Relaxed crystal structures

CuCd2GaS4 (Cm), relaxed in HSE06:
{"group": "Cm", "cell": {"a": 14.777, "b": 3.917, "c": 7.28, "beta": 119.14}, "sites": [["Cu", "2a", 0, 0, 0], ["Cd", "2a", 0.2517, 0, 0.8199], ["Cd", "2a", 0.7674, 0, 0.3625], ["Ga", "2a", 0.5091, 0, 0.4007], ["S", "2a", 0.0541, 0, 0.6095], ["S", "2a", 0.3293, 0, 0.2264], ["S", "2a", 0.5695, 0, 0.1677], ["S", "2a", 0.8323, 0, 0.7468]]}

CuCd2InS4 (Cm), relaxed in HSE06:
{"group": "Cm", "cell": {"a": 14.995, "b": 4.055, "c": 7.01, "beta": 117.8}, "sites": [["Cu", "2a", 0, 0, 0], ["Cd", "2a", 0.2518, 0, 0.8904], ["Cd", "2a", 0.7462, 0, 0.4083], ["In", "2a", 0.5027, 0, 0.4741], ["S", "2a", 0.0565, 0, 0.7183], ["S", "2a", 0.3155, 0, 0.2979], ["S", "2a", 0.5565, 0, 0.193], ["S", "2a", 0.8233, 0, 0.8081]]}

CuZn2GaS4 (Cm), relaxed in HSE06:
{"group": "Cm", "cell": {"a": 14.035, "b": 3.794, "c": 6.597, "beta": 117.28}, "sites": [["Cu", "2a", 0, 0, 0], ["Zn", "2a", 0.2512, 0, 0.9022], ["Zn", "2a", 0.7519, 0, 0.424], ["Ga", "2a", 0.504, 0, 0.4806], ["S", "2a", 0.059, 0, 0.7168], ["S", "2a", 0.3179, 0, 0.3078], ["S", "2a", 0.566, 0, 0.2216], ["S", "2a", 0.8152, 0, 0.8117]]}

CuHg2GaS4 (Cm), relaxed in HSE06:
{"group": "Cm", "cell": {"a": 14.892, "b": 3.922, "c": 7.285, "beta": 119.18}, "sites": [["Cu", "2a", 0, 0, 0], ["Hg", "2a", 0.2405, 0, 0.788], ["Hg", "2a", 0.7666, 0, 0.3602], ["Ga", "2a", 0.5023, 0, 0.3891], ["S", "2a", 0.048, 0, 0.6006], ["S", "2a", 0.3252, 0, 0.2129], ["S", "2a", 0.5675, 0, 0.1646], ["S", "2a", 0.8335, 0, 0.7473]]}

CuCd2AlS4 (Cm), relaxed in HSE06:
{"group": "Cm", "cell": {"a": 14.744, "b": 3.906, "c": 7.315, "beta": 119.33}, "sites": [["Cu", "2a", 0, 0, 0], ["Cd", "2a", 0.2523, 0, 0.8111], ["Cd", "2a", 0.7695, 0, 0.3554], ["Al", "2a", 0.5095, 0, 0.391], ["S", "2a", 0.0542, 0, 0.5918], ["S", "2a", 0.3312, 0, 0.2173], ["S", "2a", 0.571, 0, 0.1648], ["S", "2a", 0.8336, 0, 0.7386]]}

CuCd2GaS4 (I-42m), relaxed in HSE06:
{"group": "I-42m", "cell": {"a": 5.606, "c": 11.253}, "sites": [["Cu", "2a", 0, 0, 0], ["Cd", "4d", 0, 0.5, 0.25], ["Ga", "2b", 0, 0, 0.5], ["S", "8i", 0.2444, 0.2444, 0.3897]]}

CuCd2InS4 (I-42m), relaxed in HSE06:
{"group": "I-42m", "cell": {"a": 5.71, "c": 11.523}, "sites": [["Cu", "2a", 0, 0, 0], ["Cd", "4d", 0, 0.5, 0.25], ["In", "2b", 0, 0, 0.5], ["S", "8i", 0.2588, 0.2588, 0.3838]]}

CuCd2AlS4 (I-42m), relaxed in HSE06:
{"group": "I-42m", "cell": {"a": 5.597, "c": 11.195}, "sites": [["Cu", "2a", 0, 0, 0], ["Cd", "4d", 0, 0.5, 0.25], ["Al", "2b", 0, 0, 0.5], ["S", "8i", 0.2417, 0.2417, 0.3907]]}
